Relaxed structures from a DFT study of Ge on B's site beside a vacancy of N in free-standing monolayer h-BN

They can include metastable forms and reference structures, such as a clean host or a free molecule. Learned potentials proposed many of the starting structures, and made any amorphous part.

A slab (B80GeN80, charge -1, net moment 1 μB), relaxed in HSE06:
161
Lattice="22.4557 0 0 -11.2278 19.4472 0 0 0 16" pbc="T T F"
B 7.457 0 7.121
B 9.971 0.001 7.114
B 12.485 0.001 7.113
B 14.999 0.001 7.119
N 7.446 1.44 7.124
N 9.968 1.441 7.122
N 12.487 1.441 7.126
N 15.009 1.441 7.135
B 8.705 2.154 7.135
B 11.228 2.155 7.139
B 13.751 2.154 7.147
N -1.252 16.574 7.148
N 1.252 16.575 7.137
B -2.507 17.292 7.144
B 0 17.293 7.129
B 2.507 17.293 7.128
N -5.018 18.73 7.137
N -2.51 18.732 7.116
N 0 18.733 7.112
N 2.509 18.733 7.11
N 5.017 18.731 7.129
B 17.511 -0.001 7.17
N 4.911 1.438 7.162
N 17.544 1.44 7.176
B 3.612 2.138 7.213
B 6.173 2.149 7.151
B 18.843 2.139 7.232
B 16.283 2.15 7.17
N 3.691 3.587 7.241
N 6.202 3.592 7.178
N 8.715 3.595 7.167
N 11.228 3.596 7.174
N 13.741 3.595 7.186
N 16.253 3.593 7.21
B 4.943 4.302 7.227
B 7.456 4.308 7.191
B 9.971 4.31 7.191
B 12.485 4.31 7.203
B 14.999 4.308 7.221
N 7.47 5.751 7.232
N 9.975 5.752 7.236
B 2.499 12.975 7.242
N -2.499 14.415 7.23
N 0 14.416 7.201
N 2.5 14.414 7.197
N 4.997 14.41 7.241
B -3.752 15.133 7.23
B -1.251 15.135 7.191
B 1.251 15.135 7.176
B 3.752 15.133 7.194
N -3.755 16.572 7.178
N 3.755 16.572 7.152
N 6.253 16.568 7.247
B -5.013 17.291 7.191
B 5.013 17.292 7.169
B -6.284 19.445 7.17
N 2.333 1.428 7.263
N 20.122 1.429 7.274
B -0.982 2.153 7.302
B 0.981 2.153 7.291
N 18.764 3.588 7.274
B 2.449 4.306 7.348
B 17.512 4.302 7.265
N 4.968 5.75 7.269
N 12.481 5.752 7.25
N 14.986 5.751 7.27
N 17.487 5.751 7.317
B 3.723 6.475 7.323
B 6.218 6.469 7.264
B 8.722 6.47 7.254
B 11.228 6.47 7.268
B 13.734 6.47 7.284
B 16.238 6.469 7.311
N 3.736 7.924 7.327
N 6.229 7.915 7.292
N 8.728 7.912 7.297
N 11.228 7.912 7.318
N 13.728 7.912 7.33
N 16.226 7.914 7.345
B 4.983 8.64 7.308
B 7.479 8.635 7.306
B 9.978 8.634 7.331
B 12.478 8.633 7.349
B 2.494 8.654 7.347
N 0 10.101 7.346
N 2.496 10.096 7.318
N 4.989 10.084 7.305
N 7.484 10.078 7.331
B -3.744 10.811 7.347
B -1.248 10.817 7.332
B 1.249 10.817 7.311
B 3.744 10.811 7.296
B 6.238 10.803 7.316
N 6.24 12.244 7.313
N -3.745 12.252 7.316
N -1.249 12.257 7.286
N 1.249 12.257 7.265
N 3.746 12.252 7.266
B -4.995 12.971 7.324
B -2.499 12.975 7.278
B 0 12.977 7.251
B 4.996 12.971 7.272
N -4.997 14.41 7.286
B -6.25 15.131 7.32
B 6.25 15.131 7.283
N -6.253 16.568 7.274
B 7.51 17.292 7.337
N -7.515 18.726 7.267
N 7.514 18.727 7.261
N -1.202 3.608 7.423
N 1.203 3.608 7.405
B -2.449 4.306 7.378
B 0 4.366 7.439
N -2.478 5.763 7.407
N 2.478 5.763 7.371
B -3.723 6.475 7.369
B -1.245 6.502 7.43
B 1.246 6.501 7.41
N -3.736 7.924 7.378
N -1.247 7.945 7.41
N 1.248 7.944 7.389
B -4.983 8.64 7.363
B 14.977 8.635 7.352
B -2.494 8.654 7.386
B 0 8.659 7.387
N -4.989 10.084 7.363
N -2.496 10.096 7.358
N 9.979 10.075 7.379
N 12.476 10.074 7.398
N 14.972 10.077 7.379
B -6.237 10.803 7.371
B 8.733 10.801 7.373
B 11.228 10.799 7.421
B 13.723 10.8 7.407
N -6.24 12.244 7.366
N 8.734 12.24 7.409
N 13.721 12.24 7.441
B 7.489 12.967 7.363
B 14.966 12.966 7.404
N -7.491 14.404 7.4
N 7.491 14.404 7.364
B -7.51 17.292 7.353
N 0.001 5.803 7.45
N 11.227 12.237 7.484
B 9.982 12.968 7.485
B 12.473 12.968 7.501
B 8.739 15.131 7.473
B 13.716 15.131 7.495
N -8.741 16.562 7.51
N 8.74 16.562 7.495
B -8.779 19.439 7.47
B 8.777 19.438 7.472
N 9.982 14.403 7.559
N 12.472 14.403 7.572
B 11.227 15.141 7.659
N 11.227 16.568 7.824
B -9.971 17.307 7.77
B 9.969 17.306 7.764
N -9.896 18.713 7.929
N 9.894 18.712 7.93
Ge -0.002 0.261 8.89

A slab (B80GeN80, charge -1, net moment 1 μB), relaxed in HSE06:
161
Lattice="22.4557 0 0 -11.2278 19.4472 0 0 0 16" pbc="T T F"
N 9.983 1.442 7.24
N 12.473 1.441 7.247
N -2.488 18.722 7.247
N 0 18.722 7.24
B -1.245 19.445 7.237
B 1.246 19.445 7.243
N 5.007 1.441 7.339
N 7.494 1.441 7.261
N 14.962 1.441 7.277
B 6.242 2.161 7.316
B 8.735 2.163 7.268
B 11.228 2.164 7.261
B 13.721 2.163 7.278
B 16.213 2.16 7.332
N 8.735 3.606 7.315
N 11.228 3.607 7.306
N 13.721 3.606 7.324
B 9.981 4.328 7.343
B 12.476 4.328 7.347
N -3.736 16.558 7.343
N -1.245 16.557 7.305
N 1.245 16.557 7.309
B -2.493 17.28 7.293
B 0 17.28 7.28
B 2.493 17.28 7.3
N -4.973 18.721 7.296
N 2.488 18.722 7.257
N 4.973 18.721 7.311
B -3.736 19.444 7.26
B 3.736 19.444 7.274
N 17.449 1.44 7.357
B 3.754 2.155 7.447
N 6.242 3.605 7.368
N 16.214 3.604 7.381
B 7.485 4.325 7.373
B 14.971 4.325 7.382
N 7.487 5.767 7.444
N 9.981 5.77 7.415
N 12.475 5.77 7.417
N 14.969 5.767 7.449
N -2.492 14.397 7.423
N 0 14.395 7.408
N 2.492 14.397 7.428
B -3.74 15.12 7.415
B -1.246 15.118 7.376
B 1.247 15.118 7.379
B 3.741 15.12 7.421
N 3.736 16.558 7.351
B -4.986 17.282 7.359
B 4.986 17.282 7.37
B -6.224 19.442 7.351
B 6.224 19.442 7.367
N 2.529 1.436 7.542
B 18.702 2.155 7.462
N 3.749 3.599 7.512
N 18.707 3.599 7.525
B 4.989 4.318 7.465
B 17.467 4.318 7.476
N 4.992 5.761 7.525
N 17.464 5.761 7.531
B 6.237 6.483 7.508
B 8.733 6.49 7.463
B 11.228 6.492 7.453
B 13.723 6.489 7.466
B 16.219 6.483 7.512
N 8.734 7.931 7.533
N 11.228 7.933 7.527
N 13.722 7.931 7.532
N -3.74 12.238 7.536
N -1.246 12.234 7.518
N 1.246 12.235 7.52
N 3.74 12.238 7.542
B -4.988 12.964 7.537
B -2.493 12.957 7.493
B 0 12.956 7.482
B 2.494 12.957 7.497
B 4.989 12.964 7.543
N -4.985 14.401 7.485
N 4.985 14.401 7.492
B -6.235 15.128 7.517
B 6.235 15.128 7.524
N -6.226 16.562 7.457
N 6.226 16.561 7.466
B -7.477 17.29 7.536
B 7.478 17.29 7.547
N -7.447 18.721 7.461
N 7.446 18.721 7.476
N 19.927 1.435 7.556
B 3.739 6.469 7.599
B 18.718 6.469 7.603
N -3.741 7.914 7.612
N 3.742 7.915 7.612
N 6.239 7.925 7.558
N 16.217 7.925 7.558
B -4.988 8.639 7.588
B -2.492 8.63 7.631
B 2.492 8.63 7.632
B 4.988 8.639 7.59
B 7.486 8.65 7.566
B 9.981 8.656 7.562
B 12.475 8.656 7.561
B 14.97 8.65 7.564
N -4.989 10.082 7.59
N -2.493 10.074 7.599
N 0 10.071 7.61
N 2.494 10.074 7.603
N 4.99 10.082 7.595
N 7.487 10.091 7.605
N 9.982 10.096 7.623
N 12.475 10.096 7.621
N 14.969 10.091 7.6
B -6.237 10.809 7.594
B -3.74 10.798 7.577
B -1.246 10.793 7.578
B 1.247 10.793 7.58
B 3.741 10.798 7.582
B 6.238 10.809 7.6
B 8.734 10.821 7.633
B 13.722 10.821 7.629
N -6.237 12.248 7.586
N 6.237 12.248 7.593
B -7.486 12.98 7.621
B 7.486 12.979 7.626
N -7.483 14.416 7.608
N 7.483 14.416 7.613
B -8.696 19.433 7.646
B 2.491 4.294 7.657
B 19.966 4.294 7.666
N -2.494 5.745 7.664
N 2.495 5.745 7.659
B -1.245 6.458 7.705
B 1.245 6.458 7.704
N -1.246 7.906 7.672
N 1.247 7.906 7.672
B 0 8.627 7.657
B 11.228 10.825 7.653
N 8.735 12.26 7.666
N 11.228 12.264 7.708
N 13.721 12.26 7.662
B 9.982 12.996 7.715
B 12.474 12.996 7.713
B -8.732 15.156 7.687
B 8.733 15.156 7.692
N -8.724 16.588 7.686
N 8.725 16.587 7.694
B 8.696 19.432 7.662
B 1.289 2.109 7.829
B 21.168 2.108 7.836
N -1.253 3.564 7.804
N 1.254 3.564 7.799
B 0.001 4.279 7.809
N 0 5.734 7.754
N 9.982 14.433 7.762
N 12.475 14.433 7.76
B 11.228 15.183 7.822
N 11.228 16.615 7.924
B -9.967 17.361 7.874
B 9.968 17.36 7.881
N -9.886 18.77 7.961
N 9.885 18.768 7.977
Ge 0.003 0.579 8.763

A slab (B80GeN80, charge -2), relaxed in r2SCAN+rVV10:
161
Lattice="22.4948 0 0 -11.2474 19.4811 0 0 0 16" pbc="T T F"
N 10.003 1.443 7.11
N 12.493 1.443 7.101
N 14.983 1.442 7.138
B 11.248 2.167 7.122
B 13.745 2.166 7.133
B -2.497 17.308 7.146
B 0 17.307 7.134
N -2.49 18.752 7.111
N 0 18.752 7.096
N 2.49 18.751 7.119
B -3.743 19.477 7.147
B -1.247 19.477 7.101
B 1.248 19.477 7.1
B 3.744 19.476 7.145
N 7.513 1.443 7.161
B 6.257 2.163 7.248
B 8.752 2.166 7.156
B 16.239 2.162 7.215
N 8.753 3.613 7.209
N 11.248 3.614 7.168
N 13.743 3.613 7.175
B 9.998 4.336 7.221
B 12.498 4.336 7.201
B 14.999 4.332 7.244
B -1.248 15.141 7.218
B 1.249 15.141 7.239
N -3.74 16.584 7.192
N -1.246 16.583 7.152
N 1.247 16.583 7.168
N 3.739 16.584 7.232
B -4.995 17.311 7.235
B 2.498 17.308 7.168
N -4.977 18.752 7.192
N 4.978 18.751 7.202
N 5.031 1.443 7.292
N 17.465 1.442 7.268
N 6.258 3.612 7.309
N 16.239 3.612 7.262
B 7.497 4.332 7.29
N 9.999 5.781 7.292
N 12.496 5.782 7.269
N 14.994 5.779 7.308
B 11.248 6.505 7.316
B 13.749 6.502 7.317
B -2.497 12.976 7.33
B 0 12.974 7.339
N -4.991 14.423 7.324
N -2.495 14.418 7.256
N 0 14.416 7.257
N 2.495 14.418 7.299
B -3.747 15.144 7.254
B 3.746 15.145 7.305
N -6.233 16.589 7.341
B 4.995 17.311 7.268
B -6.235 19.476 7.293
B 6.236 19.474 7.291
B 18.723 2.155 7.435
B 4.997 4.324 7.444
B 17.499 4.323 7.396
N 7.502 5.779 7.36
N 17.492 5.774 7.436
B 6.247 6.494 7.442
B 8.748 6.502 7.359
B 16.25 6.494 7.387
N 8.75 7.947 7.426
N 11.248 7.949 7.391
N 13.746 7.947 7.382
N 16.245 7.941 7.422
B 9.998 8.674 7.441
B 12.498 8.675 7.417
B 14.998 8.667 7.418
N -4.997 10.099 7.444
B -6.247 10.828 7.444
B -3.744 10.813 7.428
B -1.247 10.807 7.446
N -6.246 12.269 7.432
N -3.745 12.256 7.372
N -1.248 12.252 7.367
N 1.248 12.252 7.393
N 3.744 12.257 7.43
B -4.996 12.985 7.375
B 2.497 12.977 7.374
B 4.996 12.986 7.439
N 4.991 14.424 7.388
B -6.246 15.156 7.38
B 6.245 15.156 7.437
N 6.232 16.588 7.385
N -7.45 18.753 7.432
N 7.451 18.752 7.44
B 3.774 2.156 7.461
N 3.767 3.609 7.537
N 18.729 3.609 7.498
N 5.004 5.774 7.49
B 18.753 6.476 7.523
N -3.748 7.928 7.504
N 6.251 7.941 7.479
B -2.493 8.639 7.525
B -4.994 8.653 7.458
B 4.995 8.653 7.515
B 7.498 8.667 7.471
N -2.496 10.088 7.465
N 0 10.085 7.5
N 2.496 10.089 7.511
N 4.997 10.099 7.503
N 7.5 10.11 7.507
N 9.999 10.116 7.507
N 12.497 10.117 7.482
N 14.996 10.111 7.452
B 1.248 10.808 7.471
B 3.745 10.814 7.483
B 6.247 10.828 7.504
B 8.749 10.844 7.53
B 11.248 10.85 7.53
B 13.746 10.844 7.487
N 6.246 12.269 7.496
N 13.746 12.284 7.527
B -7.498 13.006 7.48
B 7.498 13.005 7.537
N -7.493 14.44 7.479
N 7.493 14.44 7.535
B -7.49 17.323 7.47
B 7.49 17.323 7.498
N 2.577 1.442 7.619
N 19.918 1.441 7.606
N -2.502 5.756 7.628
B 3.743 6.477 7.573
N -1.247 7.916 7.598
N 1.247 7.916 7.622
N 3.748 7.929 7.557
B 0 8.635 7.58
B 2.494 8.639 7.567
N 8.749 12.283 7.572
N 11.248 12.288 7.598
B 10 13.027 7.624
B 12.496 13.028 7.6
B -8.746 15.19 7.596
B 8.747 15.19 7.632
N -8.732 16.614 7.632
B 2.494 4.294 7.714
B 20 4.294 7.683
N 2.502 5.756 7.666
B -1.244 6.457 7.676
B 1.244 6.458 7.697
N 9.998 14.46 7.692
N 12.498 14.46 7.67
N 8.733 16.615 7.66
B -8.713 19.465 7.686
B 8.713 19.465 7.685
N -0.001 5.732 7.773
B 11.248 15.225 7.759
N -1.28 3.571 7.923
N 1.277 3.57 7.937
B -0.001 4.257 7.911
N 11.249 16.646 7.892
B -9.981 17.413 7.866
B 9.984 17.414 7.877
N -9.893 18.8 8.001
N 9.895 18.803 8.005
B 1.362 2.085 8.077
B 21.13 2.087 8.07
Ge -0.004 0.827 8.904

A slab (B80GeN80, charge -2), relaxed in r2SCAN+rVV10:
161
Lattice="22.4948 0 0 -11.2474 19.4811 0 0 0 16" pbc="T T F"
B 7.466 -0.001 7.076
B 9.987 -0.001 7.08
B 12.508 -0.001 7.092
N 4.916 1.439 7.125
N 7.458 1.441 7.093
N 9.986 1.442 7.093
N 12.51 1.442 7.095
N 15.038 1.44 7.098
N 17.58 1.437 7.132
B 16.322 2.149 7.123
B 6.173 2.151 7.131
B 8.716 2.156 7.116
B 11.248 2.157 7.114
B 13.779 2.155 7.11
N 13.767 3.599 7.146
N -3.761 16.599 7.126
N -1.254 16.601 7.121
N 1.255 16.601 7.149
B -5.025 17.321 7.137
B -2.513 17.321 7.101
B 0.001 17.321 7.116
B 2.514 17.321 7.145
N -5.027 18.76 7.082
N -2.514 18.763 7.072
N 0.001 18.763 7.086
N 2.515 18.762 7.103
N 5.028 18.759 7.132
B -6.303 19.479 7.12
B 3.783 19.479 7.106
N 2.332 1.427 7.21
N 20.164 1.426 7.213
B -0.917 2.136 7.243
B 3.595 2.135 7.191
B 18.9 2.133 7.183
N 6.209 3.597 7.191
N 8.728 3.599 7.17
N 11.247 3.6 7.158
N 16.286 3.597 7.154
N 18.804 3.592 7.227
B 7.462 4.311 7.219
B 9.986 4.315 7.198
B 12.509 4.315 7.181
B 15.033 4.311 7.177
B 17.557 4.302 7.218
N 12.503 5.76 7.243
N 15.014 5.76 7.233
N -5.006 14.434 7.246
N -2.504 14.438 7.201
N 0 14.44 7.218
B -3.76 15.159 7.188
B -1.253 15.16 7.177
B 1.254 15.16 7.208
N -6.265 16.595 7.227
N 3.762 16.599 7.196
B 5.026 17.321 7.206
N -7.531 18.757 7.216
B 6.304 19.477 7.156
B 0.914 2.132 7.258
N 3.691 3.593 7.262
B 4.938 4.302 7.265
N 7.481 5.759 7.294
N 9.991 5.76 7.268
N 17.522 5.759 7.291
B 8.733 6.478 7.316
B 11.247 6.479 7.292
B 13.761 6.478 7.267
B 16.273 6.476 7.283
N 13.753 7.925 7.328
N 16.256 7.927 7.326
B 15.006 8.648 7.342
B -3.75 10.829 7.346
N -6.251 12.266 7.347
N -3.752 12.273 7.299
N -1.251 12.279 7.305
N 1.251 12.279 7.337
B -5.005 12.994 7.297
B -2.503 12.997 7.267
B 0 12.998 7.287
B 2.503 12.997 7.327
N 2.504 14.439 7.263
N 5.006 14.434 7.337
B -6.263 15.159 7.286
B 3.761 15.159 7.265
N 6.265 16.596 7.307
B -7.529 17.325 7.32
N 7.532 18.756 7.264
B 2.443 -0.001 7.432
B -2.437 4.299 7.401
B 2.435 4.297 7.433
N 4.973 5.758 7.357
B -3.723 6.48 7.381
B 3.722 6.479 7.438
B 6.222 6.475 7.356
N -3.741 7.937 7.394
N 6.239 7.926 7.41
N 8.742 7.924 7.386
N 11.247 7.924 7.362
B 7.489 8.647 7.42
B 9.995 8.647 7.409
B 12.501 8.648 7.376
B -4.989 8.652 7.358
B -2.497 8.667 7.427
B 4.988 8.651 7.438
N -4.997 10.101 7.354
N -2.5 10.115 7.384
N -0.001 10.12 7.422
N 2.499 10.115 7.436
N 4.996 10.101 7.441
N 12.498 10.092 7.439
N 14.998 10.095 7.374
B -6.248 10.822 7.358
B -1.25 10.835 7.372
B 1.25 10.835 7.401
B 3.75 10.829 7.421
B 6.247 10.822 7.449
B 13.748 10.821 7.426
N 3.751 12.273 7.379
N 6.25 12.265 7.441
B -7.503 12.993 7.4
B 5.005 12.994 7.387
N -7.504 14.43 7.388
B 6.263 15.16 7.373
B 7.53 17.326 7.383
B 20.057 -0.001 7.457
N -1.2 3.608 7.48
N 1.197 3.606 7.499
B -0.001 4.365 7.549
N -2.48 5.77 7.453
N 2.478 5.769 7.491
B -1.246 6.508 7.516
B 1.244 6.508 7.537
N 3.74 7.936 7.458
N -1.251 7.96 7.49
N 1.249 7.96 7.513
B -0.001 8.673 7.483
B 2.496 8.666 7.474
N 7.496 10.094 7.457
N 9.997 10.091 7.475
B 8.748 10.82 7.49
B 11.248 10.82 7.497
N 8.75 12.262 7.53
N 13.745 12.263 7.464
B 7.503 12.992 7.484
N 7.504 14.43 7.472
B -8.756 15.166 7.511
N -8.756 16.595 7.51
N -0.002 5.815 7.577
N 11.249 12.259 7.569
B 10.001 12.996 7.591
B 12.496 12.997 7.555
N 12.497 14.432 7.625
B 8.758 15.167 7.571
N 8.758 16.595 7.565
N 10.002 14.431 7.66
B 11.25 15.181 7.737
B -9.987 17.359 7.795
B 9.995 17.361 7.821
N 11.252 16.605 7.89
N -9.91 18.76 7.926
N 9.921 18.764 7.945
Ge 0.015 0.327 8.928

A slab (B80GeN80, charge -2), relaxed in HSE06:
161
Lattice="22.4557 0 0 -11.2278 19.4472 0 0 0 16" pbc="T T F"
B 7.458 0.001 7.121
B 9.972 0.001 7.1
B 12.485 0.001 7.101
B 14.999 0 7.122
N 7.448 1.441 7.132
N 9.969 1.441 7.111
N 12.488 1.441 7.11
N 15.009 1.441 7.129
B 8.706 2.154 7.136
B 11.228 2.156 7.124
B 13.75 2.154 7.132
N -1.251 16.574 7.124
N 1.253 16.574 7.127
B -2.506 17.292 7.123
B 0.001 17.293 7.112
B 2.508 17.292 7.128
N -5.017 18.731 7.142
N -2.509 18.732 7.103
N 0.001 18.733 7.095
N 2.51 18.732 7.106
N 5.018 18.73 7.146
B 4.946 -0.002 7.191
B 17.511 -0.002 7.193
N 4.913 1.439 7.192
N 17.544 1.439 7.188
B 18.838 2.14 7.249
B 6.176 2.15 7.173
B 16.281 2.15 7.167
N 6.203 3.592 7.207
N 8.716 3.595 7.17
N 11.228 3.596 7.158
N 13.741 3.595 7.163
N 16.253 3.592 7.195
B 7.459 4.308 7.209
B 9.972 4.311 7.185
B 12.485 4.311 7.18
B 14.998 4.308 7.197
B 17.51 4.303 7.248
N 9.976 5.752 7.231
N 12.481 5.752 7.225
N 14.986 5.751 7.236
B -2.498 12.974 7.235
B 0.001 12.976 7.229
B 2.5 12.974 7.246
N -2.499 14.414 7.191
N 0.001 14.416 7.18
N 2.5 14.414 7.201
B -3.752 15.133 7.197
B -1.25 15.135 7.163
B 1.252 15.135 7.167
B 3.753 15.133 7.209
N -3.754 16.572 7.156
N 3.756 16.572 7.165
B -5.012 17.291 7.183
B 5.013 17.291 7.191
N 2.337 1.429 7.31
N 20.12 1.429 7.307
B 3.618 2.139 7.255
B -0.997 2.158 7.323
B 0.998 2.156 7.329
N 3.693 3.588 7.281
N 18.764 3.588 7.27
B 4.947 4.303 7.261
N 4.97 5.751 7.304
N 7.471 5.751 7.251
N 17.487 5.751 7.286
B -3.724 6.476 7.337
B 6.22 6.47 7.292
B 8.723 6.47 7.262
B 11.228 6.471 7.253
B 13.734 6.47 7.251
B 16.237 6.47 7.274
N -3.736 7.924 7.335
N 6.23 7.915 7.319
N 8.729 7.912 7.308
N 11.228 7.912 7.303
N 13.728 7.913 7.294
N 16.226 7.915 7.298
B -4.984 8.64 7.314
B 4.985 8.64 7.335
B 7.48 8.635 7.327
B 9.979 8.634 7.331
B 12.478 8.634 7.324
B 14.977 8.635 7.309
B -2.494 8.654 7.348
N -4.988 10.084 7.309
N -2.495 10.096 7.313
N 0.001 10.1 7.327
N 2.497 10.096 7.327
N 4.99 10.084 7.331
N 14.972 10.078 7.335
B -6.237 10.803 7.322
B -3.744 10.811 7.296
B -1.248 10.817 7.298
B 1.249 10.817 7.305
B 3.745 10.811 7.314
B 6.239 10.803 7.343
N -6.24 12.244 7.321
N 6.241 12.244 7.342
N -3.745 12.252 7.265
N -1.248 12.257 7.251
N 1.249 12.257 7.257
N 3.746 12.252 7.282
B -4.995 12.97 7.279
B 4.996 12.97 7.297
N -4.997 14.41 7.251
N 4.998 14.41 7.266
B -6.249 15.13 7.3
B 6.25 15.13 7.314
N -6.252 16.568 7.268
N 6.254 16.568 7.279
N -7.513 18.727 7.293
N 7.514 18.727 7.297
N -1.204 3.607 7.429
N 1.204 3.607 7.436
B -2.452 4.308 7.373
B 2.453 4.308 7.383
N -2.478 5.763 7.387
N 2.479 5.763 7.398
B -1.245 6.502 7.415
B 1.246 6.502 7.421
B 3.725 6.476 7.353
N -1.247 7.944 7.388
N 1.248 7.944 7.394
N 3.737 7.924 7.353
B 0.001 8.66 7.375
B 2.495 8.654 7.361
N 7.485 10.077 7.355
N 9.98 10.074 7.384
N 12.477 10.075 7.377
B 8.733 10.8 7.391
B 11.229 10.799 7.416
B 13.723 10.8 7.377
N 8.735 12.24 7.432
N 13.722 12.24 7.418
B 7.49 12.966 7.391
B 14.967 12.966 7.375
N -7.49 14.404 7.382
N 7.491 14.404 7.397
B -7.508 17.291 7.366
B 7.509 17.291 7.373
B 0 4.366 7.453
N 0 5.801 7.451
N 11.229 12.237 7.486
B 9.983 12.967 7.501
B 12.474 12.967 7.495
B 8.74 15.129 7.505
B 13.717 15.129 7.496
N -8.738 16.561 7.525
N 8.74 16.561 7.531
B -8.773 19.436 7.507
B 8.775 19.437 7.507
N 9.983 14.402 7.581
N 12.474 14.402 7.575
B 11.229 15.139 7.674
N 11.229 16.566 7.844
B -9.969 17.302 7.79
B 9.971 17.302 7.793
N -9.893 18.71 7.959
N 9.896 18.711 7.959
Ge 0.002 0.255 8.905

A slab (B80GeN80, charge +2), relaxed in HSE06:
161
Lattice="22.4557 0 0 -11.2278 19.4472 0 0 0 16" pbc="T T F"
N 7.495 5.771 7.95
N 6.244 7.928 7.945
N 8.737 7.931 7.947
B 7.494 8.651 7.943
N 7.489 10.089 7.943
B 6.241 10.803 7.946
N 6.237 12.243 7.947
B 7.521 0.002 8.003
B 9.991 0.002 7.992
B 12.465 0.002 7.987
B 14.935 0.002 7.987
Ge 0 0.364 8.023
N 2.557 1.427 8.024
N 5.032 1.442 8.005
N 7.509 1.444 7.987
N 9.988 1.443 7.981
N 12.468 1.444 7.987
N 14.947 1.444 7.998
N 17.424 1.442 8.007
N 19.899 1.427 8.016
B 3.832 2.183 8.008
B 6.285 2.173 7.987
B 8.754 2.17 7.977
B 11.228 2.169 7.981
B 13.702 2.17 7.996
B 16.171 2.174 8.01
B 18.624 2.183 8.02
B 1.467 2.252 8.024
B 20.989 2.252 8.026
N -1.247 3.596 8.035
N 1.248 3.596 8.017
N 3.766 3.607 7.994
N 6.257 3.609 7.971
N 8.743 3.609 7.964
N 11.228 3.609 7.977
N 13.712 3.609 8.002
N 16.199 3.609 8.024
N 18.69 3.607 8.036
B 0 4.344 8.027
B 2.543 4.348 8.001
B 5.029 4.34 7.975
B 7.509 4.336 7.96
B 9.988 4.334 7.966
B 12.468 4.334 7.99
B 14.947 4.336 8.018
B 17.427 4.34 8.037
B 19.913 4.348 8.041
N 0 5.748 8.027
N -2.503 5.76 8.049
N 2.503 5.76 7.993
N 5.003 5.768 7.963
N 9.984 5.771 7.96
N 12.472 5.772 7.991
N 14.961 5.771 8.026
N 17.453 5.768 8.048
B -1.257 6.49 8.041
B 1.257 6.49 8.009
B 3.764 6.494 7.974
B 6.257 6.495 7.951
B 8.743 6.495 7.951
B 11.228 6.494 7.974
B 13.713 6.495 8.01
B 16.199 6.495 8.041
N -1.249 7.912 8.042
N 1.249 7.912 8.007
N 3.748 7.921 7.969
N 11.228 7.933 7.974
N 13.719 7.931 8.013
N 16.211 7.928 8.046
B 0 8.641 8.024
B 2.502 8.643 7.986
B 5 8.648 7.954
B 9.984 8.652 7.959
B 12.472 8.652 7.994
B 14.962 8.651 8.032
N 0 10.071 8.023
N 2.496 10.074 7.984
N 4.992 10.082 7.952
N 9.982 10.092 7.96
N 12.474 10.092 7.996
N 14.967 10.089 8.034
B -1.248 10.797 8.036
B 1.248 10.797 8.002
B 3.745 10.799 7.966
B 8.736 10.808 7.95
B 11.228 10.809 7.978
B 13.72 10.808 8.016
B 16.215 10.803 8.046
N -6.237 12.243 8.046
N -1.246 12.233 8.033
N 1.247 12.233 8
N 3.741 12.236 7.966
N 8.734 12.251 7.953
N 11.228 12.254 7.982
N 13.722 12.251 8.019
B -7.482 12.958 8.034
B -4.986 12.955 8.049
B -2.492 12.955 8.041
B 0 12.955 8.015
B 2.493 12.955 7.981
B 4.986 12.955 7.955
B 7.482 12.958 7.95
B 9.981 12.965 7.969
B 12.476 12.965 8.003
N -7.479 14.403 8.036
N -4.982 14.397 8.045
N -2.49 14.396 8.035
N 0 14.395 8.01
N 2.491 14.396 7.98
N 4.982 14.397 7.957
N 7.479 14.403 7.955
N 9.98 14.416 7.976
N 12.476 14.416 8.009
B -8.721 15.111 8.026
B -6.223 15.109 8.041
B -3.732 15.114 8.038
B -1.244 15.117 8.019
B 1.244 15.117 7.993
B 3.732 15.114 7.969
B 6.223 15.109 7.957
B 8.722 15.111 7.968
B 11.228 15.123 7.996
N -8.715 16.564 8.031
N -6.216 16.556 8.038
N -3.729 16.558 8.029
N -1.243 16.559 8.011
N 1.243 16.559 7.99
N 3.729 16.558 7.971
N 6.217 16.556 7.964
N 8.715 16.564 7.976
N 11.228 16.592 8.005
B -9.956 17.259 8.023
B -7.447 17.261 8.035
B -4.962 17.275 8.03
B -2.481 17.28 8.015
B 0 17.282 7.998
B 2.481 17.28 7.982
B 4.963 17.275 7.971
B 7.447 17.261 7.974
B 9.957 17.26 7.994
N -9.86 18.723 8.033
N -7.414 18.715 8.032
N -4.953 18.723 8.018
N -2.479 18.724 8.003
N 0 18.724 7.992
N 2.479 18.724 7.984
N 4.953 18.723 7.981
N 7.414 18.715 7.985
N 9.86 18.723 8.003
B -8.612 19.415 8.032
B -6.168 19.445 8.019
B 6.168 19.445 7.99
B 8.612 19.415 8
B 18.692 6.494 8.053
N -3.748 7.921 8.057
B -2.502 8.643 8.052
B 17.456 8.648 8.054
N -4.992 10.082 8.055
N -2.496 10.074 8.051
B -3.744 10.799 8.054
N -3.74 12.236 8.051
